Relaxed point defects in C5N4 (R3c)

Each is one defect in a periodic cell, named by the atoms that it adds and removes. Nearby atoms may have rearranged, and its site needn't be the most stable one. Unless it was free, the lattice is the bulk crystal's, which may come from another functional.

One interstitial H atom (C40HN32, charge +1), loosely relaxed in r2SCAN+rVV10:
73
Lattice="0 10.0514 3.7819 8.7048 -5.0257 3.7819 8.7048 5.0257 -3.7819" pbc="T T T"
C 8.551 5.125 -2.279
C 8.082 6.483 -1.924
C 9.919 4.909 -1.767
C 7.523 4.24 -1.623
N 7.688 7.529 -1.633
N 11.025 4.818 -1.442
N 6.602 3.744 -1.135
C 4.569 2.34 -0.676
C 13.051 2.529 -0.452
C 8.636 10.146 -0.397
C 5.431 3.595 -0.328
C 5.32 1.175 -0.171
C 13.852 1.377 0.021
C 3.246 2.403 -0.021
C 11.661 2.401 0.045
C 13.644 3.791 0.046
C 9.493 9.016 0.028
C 7.238 9.911 0.033
C 9.061 11.419 0.237
N 5.952 0.308 0.261
N 10.156 8.111 0.306
N 14.485 0.491 0.403
N 10.57 2.298 0.41
N 2.186 2.392 0.443
N 14.084 4.794 0.415
N 6.156 9.767 0.412
N 5.255 4.498 0.512
N 8.523 5.096 0.666
N 9.255 12.416 0.785
H 4.395 4.339 1.063
C 13.03 7.551 1.368
C 8.815 -0.041 1.509
C 4.319 7.626 1.468
C 8.632 5.08 1.815
C 12.181 6.415 1.797
C 8.194 1.244 1.913
C 14.401 7.405 1.911
C 12.454 8.829 1.853
C 3.71 8.897 1.913
C 8.013 -1.166 2.048
C 10.218 -0.124 1.978
C 3.51 6.493 1.976
C 5.704 7.482 1.977
N 11.501 5.537 2.115
N 7.689 2.251 2.177
N 12.034 9.833 2.24
N 11.322 -0.213 2.31
N 2.904 5.581 2.348
N 6.79 7.313 2.335
N 15.476 7.307 2.322
N 3.217 9.878 2.271
N 7.354 -2.028 2.445
N 4.514 2.549 2.524
N 13.122 2.437 2.621
N 8.752 9.939 2.655
C 8.704 5.044 3.295
C 4.404 2.541 3.673
C 9.525 3.892 3.736
C 13.067 2.525 3.771
C 7.322 4.907 3.811
C 9.31 6.294 3.809
C 8.798 9.96 3.809
C 17.273 9.998 3.816
N 10.183 3.022 4.116
N 6.242 4.797 4.208
N 9.778 7.255 4.25
N 13.018 7.439 4.28
N 8.786 0.206 4.539
N 4.304 7.618 4.478
C 13.11 7.348 5.428
C 4.331 7.577 5.632
C 8.715 0.192 5.692
N 8.668 4.949 6.447

One interstitial H atom (C40HN32, charge -1), loosely relaxed in r2SCAN+rVV10:
73
Lattice="0 10.0514 3.7819 8.7048 -5.0257 3.7819 8.7048 5.0257 -3.7819" pbc="T T T"
C 8.748 5.015 -2.356
C 4.346 2.523 -1.88
C 7.97 3.846 -1.887
C 10.145 4.91 -1.875
C 8.151 6.275 -1.854
C 13.062 2.536 -1.799
N 7.354 2.925 -1.562
N 11.222 4.838 -1.464
N 7.697 7.278 -1.503
C 8.826 10.075 -0.469
C 4.352 2.419 -0.403
C 13.068 2.537 -0.316
C 4.494 7.227 -0.087
C 5.092 1.202 0.007
C 9.61 8.914 0.006
C 7.43 9.971 0.023
C 9.438 11.334 0.013
C 2.955 2.374 0.082
C 13.854 1.375 0.159
C 11.67 2.431 0.161
C 5.104 3.559 0.151
C 13.68 3.797 0.164
N 6.324 9.897 0.347
N 5.762 0.328 0.358
N 14.492 0.451 0.43
N 10.18 7.991 0.399
N 9.818 12.347 0.42
N 10.558 2.33 0.457
N 1.869 2.374 0.471
N 14.152 4.802 0.482
N 5.802 4.37 0.579
N 8.768 5.062 0.662
C 4.631 6.89 1.259
C 8.699 -0.019 1.448
C 3.431 9.664 1.415
C 13.08 7.599 1.456
C 8.659 5.123 1.809
C 7.907 -1.166 1.948
C 8.068 1.244 1.896
C 3.663 6.074 1.865
C 5.849 7.145 1.89
C 12.472 8.865 1.922
C 10.087 -0.112 1.962
C 12.275 6.462 1.957
C 14.472 7.497 1.953
N 7.571 2.235 2.217
N 11.174 -0.197 2.345
N 2.85 5.359 2.313
N 11.634 5.573 2.322
N 15.555 7.398 2.343
N 11.989 9.837 2.317
N 7.288 -2.049 2.363
N 6.881 7.335 2.398
N 3.004 10.001 2.435
N 4.365 2.395 2.613
N 13.079 2.544 2.583
N 8.771 10.037 2.598
C 8.619 5.103 3.286
C 4.375 2.513 3.761
C 9.385 3.923 3.76
C 7.219 4.973 3.75
C 9.225 6.348 3.809
C 8.729 10.016 3.751
N 9.968 2.98 4.082
H 12.536 4.382 4.218
N 6.162 4.76 4.168
N 9.758 7.284 4.222
N 8.681 0.044 4.468
N 13.061 7.65 4.534
N 4.345 7.547 4.609
C 8.8 0.033 5.615
N 8.655 5.061 6.359
C 8.721 5.037 7.51

One interstitial H atom (C40HN32, atomic moments summing to 0.6 μB), loosely relaxed in r2SCAN+rVV10:
73
Lattice="0 10.0514 3.7819 8.7048 -5.0257 3.7819 8.7048 5.0257 -3.7819" pbc="T T T"
C 8.495 4.869 -3.658
C 8.569 5.046 -2.2
C 8.022 6.363 -1.852
C 9.992 4.976 -1.816
N 7.573 7.386 -1.551
N 11.112 4.914 -1.531
C 7.754 3.949 -1.38
N 6.578 3.953 -1.09
C 4.6 2.51 -0.695
C 12.99 2.568 -0.487
C 8.679 10.049 -0.461
C 5.492 3.77 -0.307
C 5.336 1.328 -0.211
C 3.272 2.562 -0.059
C 13.756 1.392 -0.017
C 11.591 2.458 -0.014
C 13.603 3.809 0.037
C 9.5 8.895 -0.023
C 7.285 9.901 0.014
C 9.235 11.302 0.103
N 5.945 0.435 0.201
N 14.355 0.474 0.347
N 10.494 2.357 0.336
N 10.156 7.999 0.293
N 2.214 2.574 0.412
N 14.083 4.779 0.441
N 6.201 9.815 0.405
N 5.244 4.575 0.646
N 9.629 12.283 0.571
N 8.716 5.164 0.779
H 4.403 4.283 1.164
C 8.741 -0.005 1.44
C 13.034 7.521 1.395
C 4.345 7.596 1.452
C 12.44 8.807 1.835
C 10.146 -0.079 1.904
C 8.139 1.277 1.88
C 8.709 5.095 1.931
C 12.214 6.394 1.897
C 14.417 7.394 1.914
C 3.749 8.877 1.894
C 7.935 -1.129 1.973
C 3.531 6.475 1.977
C 5.732 7.462 1.956
N 11.261 -0.117 2.207
N 7.678 2.282 2.216
N 11.979 9.815 2.159
N 3.265 9.873 2.225
N 11.568 5.512 2.274
N 6.816 7.342 2.34
N 15.508 7.274 2.273
N 7.272 -1.996 2.354
N 2.903 5.582 2.358
N 4.485 2.413 2.552
N 13.036 2.5 2.6
N 8.756 9.923 2.589
C 8.683 5.018 3.41
C 4.387 2.455 3.701
C 8.745 9.985 3.742
C 13.051 2.524 3.754
C 9.473 3.849 3.86
C 7.277 4.898 3.855
C 9.292 6.258 3.944
N 10.118 2.958 4.212
N 6.172 4.799 4.178
N 13.056 7.546 4.264
N 9.767 7.228 4.356
N 4.325 7.635 4.445
N 8.741 0.09 4.471
C 13.157 7.504 5.413
C 8.706 0.061 5.624
C 4.308 7.617 5.598
N 8.511 4.821 6.532

One interstitial H atom (C40HN32, charge -3), loosely relaxed in r2SCAN+rVV10:
73
Lattice="0 10.0514 3.7819 8.7048 -5.0257 3.7819 8.7048 5.0257 -3.7819" pbc="T T T"
C 8.665 5.068 -3.665
C 8.753 5.11 -2.187
C 13.081 2.53 -1.779
C 10.177 5.051 -1.791
C 8.028 3.933 -1.661
C 8.139 6.371 -1.715
N 11.308 4.994 -1.562
N 7.648 7.384 -1.454
N 7.448 2.966 -1.41
C 4.288 2.511 -0.501
C 8.84 10.125 -0.37
C 13.173 2.572 -0.3
C 9.021 0.271 -0.128
C 4.965 1.271 -0.051
C 2.876 2.493 -0.052
C 4.558 7.374 -0.108
C 5.021 3.655 0.074
C 13.851 3.818 0.119
C 9.635 8.986 0.137
C 7.445 10.05 0.123
C 9.429 11.41 0.072
C 13.908 1.391 0.203
C 11.788 2.61 0.212
N 5.527 0.321 0.292
N 1.804 2.396 0.367
N 14.313 4.829 0.429
N 10.258 8.064 0.445
N 6.335 10.032 0.443
N 9.812 12.446 0.406
N 14.503 0.454 0.523
N 10.668 2.756 0.463
N 5.73 4.469 0.485
N 8.872 5.3 0.565
C 4.668 7.037 1.244
C 9.136 0.408 1.258
C 13.228 7.612 1.375
C 8.652 4.938 1.652
C 10.36 0.082 1.845
C 3.723 6.195 1.828
C 14.637 7.496 1.817
C 8.111 1.081 1.944
C 0.13 5.023 1.934
C 12.464 6.443 1.871
C 5.854 7.336 1.933
C 12.634 8.856 1.919
N 2.97 10.292 2.13
N 11.864 5.519 2.22
N 15.707 7.361 2.228
N 7.116 -2.322 2.274
N 11.414 -0.214 2.26
N 2.922 5.506 2.332
C 2.73 9.17 2.26
H 2.478 8.153 2.404
N 12.132 9.796 2.363
N 7.232 1.653 2.456
N 4.243 2.528 2.546
N 13.204 2.621 2.541
N 6.845 7.573 2.504
N 8.936 10.199 2.497
C 8.416 4.473 2.943
C 9.32 3.579 3.533
C 7.182 4.666 3.567
C 4.425 2.597 3.683
C 10.001 7.287 3.874
N 10.047 2.811 4.029
N 6.173 4.797 4.144
N 13.281 7.65 4.451
N 8.802 -0.15 4.571
N 9.054 7.402 4.585
N 4.206 7.558 4.642
C 8.022 7.588 5.338
C 13.094 7.614 5.589
N 8.59 5.018 6.529
